Relaxed crystal structures

MoS2 (R3m), relaxed in PBE:
{"group": "R3m", "cell": {"a": 3.185, "c": 22.322}, "sites": [["Mo", "3a", 0, 0, 0], ["S", "3a", 0, 0, 0.2633], ["S", "3a", 0, 0, 0.4033]]}

MoS2 (P63/mmc), relaxed in PBE:
{"group": "P6_3/mmc", "cell": {"a": 3.185, "c": 15.115}, "sites": [["Mo", "2b", 0, 0, 0.25], ["S", "4f", "1/3", "2/3", 0.1466]]}

MoS2 (C2/m), relaxed in PBE:
{"group": "C2/m", "cell": {"a": 15.149, "b": 3.186, "c": 5.723, "beta": 107.52}, "sites": [["Mo", "4i", 0.2445, 0, 0.7973], ["S", "4i", 0.3699, 0, 0.1775], ["S", "4i", 0.1582, 0, 0.3478]]}

MoS2 (P-3m1), relaxed in PBE:
{"group": "P-3m1", "cell": {"a": 3.196, "c": 6.997}, "sites": [["Mo", "1a", 0, 0, 0], ["S", "2d", "1/3", "2/3", 0.226]]}

MoS2 (Imm2), relaxed in PBE:
{"group": "Imm2", "cell": {"a": 3.157, "b": 6.541, "c": 16.771}, "sites": [["Mo", "2a", 0, 0, 0], ["Mo", "2b", 0, 0.5, 0.665], ["Mo", "2a", 0, 0, 0.334], ["S", "4d", 0, 0.2649, 0.5546], ["S", "4d", 0, 0.2351, 0.2213], ["S", "4d", 0, 0.2579, 0.8862]]}

MoS2 (Pm), relaxed in PBE:
{"group": "Pm", "cell": {"a": 16.807, "b": 3.172, "c": 6.695, "beta": 100.17}, "sites": [["Mo", "1a", 0, 0, 0], ["Mo", "1b", 0.1669, 0.5, 0.0581], ["Mo", "1a", 0.3341, 0, 0.1355], ["Mo", "1b", 0.5013, 0.5, 0.2325], ["Mo", "1a", 0.6675, 0, 0.3459], ["Mo", "1b", 0.8359, 0.5, 0.4702], ["S", "1b", 0.0588, 0.5, 0.2495], ["S", "1b", 0.0511, 0.5, 0.7863], ["S", "1a", 0.2223, 0, 0.315], ["S", "1a", 0.2231, 0, 0.85], ["S", "1b", 0.385, 0.5, 0.3965], ["S", "1b", 0.395, 0.5, 0.9365], ["S", "1a", 0.548, 0, 0.4974], ["S", "1a", 0.5657, 0, 0.0412], ["S", "1b", 0.7122, 0.5, 0.6105], ["S", "1b", 0.7353, 0.5, 0.1632], ["S", "1a", 0.8717, 0, 0.7514], ["S", "1a", 0.906, 0, 0.3002]]}

MoS2 (Cm), relaxed in PBE:
{"group": "Cm", "cell": {"a": 14.894, "b": 3.15, "c": 17.241, "beta": 106.72}, "sites": [["Mo", "2a", 0, 0, 0], ["Mo", "2a", 0.5658, 0, 0.1663], ["Mo", "2a", 0.1308, 0, 0.3334], ["Mo", "2a", 0.6975, 0, 0.5006], ["Mo", "2a", 0.2653, 0, 0.6677], ["Mo", "2a", 0.8344, 0, 0.8359], ["S", "2a", 0.4167, 0, 0.0585], ["S", "2a", 0.6267, 0, 0.0497], ["S", "2a", 0.9838, 0, 0.2269], ["S", "2a", 0.1908, 0, 0.2173], ["S", "2a", 0.5499, 0, 0.395], ["S", "2a", 0.7562, 0, 0.3838], ["S", "2a", 0.1172, 0, 0.5629], ["S", "2a", 0.3231, 0, 0.5503], ["S", "2a", 0.6859, 0, 0.7312], ["S", "2a", 0.8906, 0, 0.7171], ["S", "2a", 0.26, 0, 0.8987], ["S", "2a", 0.4696, 0, 0.8826]]}

MoS2 (Cm), relaxed in PBE:
{"group": "Cm", "cell": {"a": 12.989, "b": 3.195, "c": 16.921, "beta": 96.47}, "sites": [["Mo", "2a", 0, 0, 0], ["Mo", "2a", 0.5436, 0, 0.1641], ["Mo", "2a", 0.0862, 0, 0.3274], ["Mo", "2a", 0.6277, 0, 0.491], ["Mo", "2a", 0.1672, 0, 0.6553], ["Mo", "2a", 0.7074, 0, 0.8212], ["S", "2a", 0.3971, 0, 0.0629], ["S", "2a", 0.6311, 0, 0.046], ["S", "2a", 0.9394, 0, 0.2265], ["S", "2a", 0.1762, 0, 0.2102], ["S", "2a", 0.4817, 0, 0.3896], ["S", "2a", 0.7185, 0, 0.3743], ["S", "2a", 0.0227, 0, 0.5526], ["S", "2a", 0.2594, 0, 0.5389], ["S", "2a", 0.5604, 0, 0.7152], ["S", "2a", 0.7977, 0, 0.7043], ["S", "2a", 0.1126, 0, 0.8837], ["S", "2a", 0.8561, 0, 0.8993]]}

MoS2 (P31m), relaxed in PBE:
{"group": "P31m", "cell": {"a": 5.694, "c": 6.68}, "sites": [["Mo", "3c", 0.2867, 0, 0], ["S", "1a", 0, 0, 0.2557], ["S", "2b", "1/3", "2/3", 0.2131], ["S", "3c", 0.6597, 0, 0.7716]]}

MoS2 (F-43m), relaxed in PBE:
{"group": "F-43m", "cell": {"a": 9.606}, "sites": [["Mo", "16e", 0.3922, 0.3922, 0.3922], ["S", "16e", 0.635, 0.635, 0.635], ["S", "16e", 0.1319, 0.1319, 0.1319]]}
